Relaxed crystal structures

Ag2MgSnSe4 (P-42m), relaxed in r2SCAN:
{"group": "P-42m", "cell": {"a": 5.932, "c": 6.224}, "sites": [["Ag", "2e", 0.5, 0, 0], ["Mg", "1b", 0.5, 0.5, 0.5], ["Sn", "1c", 0, 0, 0.5], ["Se", "4n", 0.2483, 0.2483, 0.2594]]}

CaAg2SnS4 (P-42m), relaxed in r2SCAN:
{"group": "P-42m", "cell": {"a": 6.064, "c": 5.605}, "sites": [["Ag", "2e", 0.5, 0, 0], ["Ca", "1b", 0.5, 0.5, 0.5], ["Sn", "1c", 0, 0, 0.5], ["S", "4n", 0.2298, 0.2298, 0.2502]]}

MgAu2SnS4 (P-42m), relaxed in r2SCAN:
{"group": "P-42m", "cell": {"a": 5.72, "c": 5.734}, "sites": [["Au", "2e", 0.5, 0, 0], ["Mg", "1b", 0.5, 0.5, 0.5], ["Sn", "1c", 0, 0, 0.5], ["S", "4n", 0.2476, 0.2476, 0.2575]]}

Ag2MgGeS4 (P-42m), relaxed in r2SCAN:
{"group": "P-42m", "cell": {"a": 5.504, "c": 5.909}, "sites": [["Ag", "2e", 0.5, 0, 0], ["Mg", "1b", 0.5, 0.5, 0.5], ["Ge", "1c", 0, 0, 0.5], ["S", "4n", 0.2328, 0.2328, 0.2776]]}

MgAu2SnS4 (P2), relaxed in r2SCAN:
{"group": "P2", "cell": {"a": 4.787, "b": 6.267, "c": 6.4, "beta": 88.8}, "sites": [["Au", "1c", 0.5, 0.245, 0], ["Au", "1a", 0, 0.781, 0], ["Mg", "1d", 0.5, 0.5138, 0.5], ["Sn", "1b", 0, 0.028, 0.5], ["S", "2e", 0.1931, 0.3091, 0.2746], ["S", "2e", 0.7008, 0.8105, 0.2827]]}

MgAu2SnS4 (P-4), relaxed in r2SCAN:
{"group": "P-4", "cell": {"a": 5.906, "c": 6.608}, "sites": [["Sn", "1a", 0, 0, 0], ["Mg", "1b", 0, 0, 0.5], ["Au", "2g", 0, 0.5, 0.7456], ["S", "4h", 0.195, 0.2435, 0.2432]]}

Ag2MgSnS4 (P-4), relaxed in r2SCAN:
{"group": "P-4", "cell": {"a": 6.166, "c": 6.438}, "sites": [["Sn", "1a", 0, 0, 0], ["Mg", "1b", 0, 0, 0.5], ["Ag", "2g", 0, 0.5, 0.751], ["S", "4h", 0.1921, 0.2309, 0.2429]]}

CaAg2GeSe4 (P-42m), relaxed in r2SCAN:
{"group": "P-42m", "cell": {"a": 6.202, "c": 5.784}, "sites": [["Ag", "2e", 0.5, 0, 0], ["Ca", "1b", 0.5, 0.5, 0.5], ["Ge", "1c", 0, 0, 0.5], ["Se", "4n", 0.2203, 0.2203, 0.259]]}
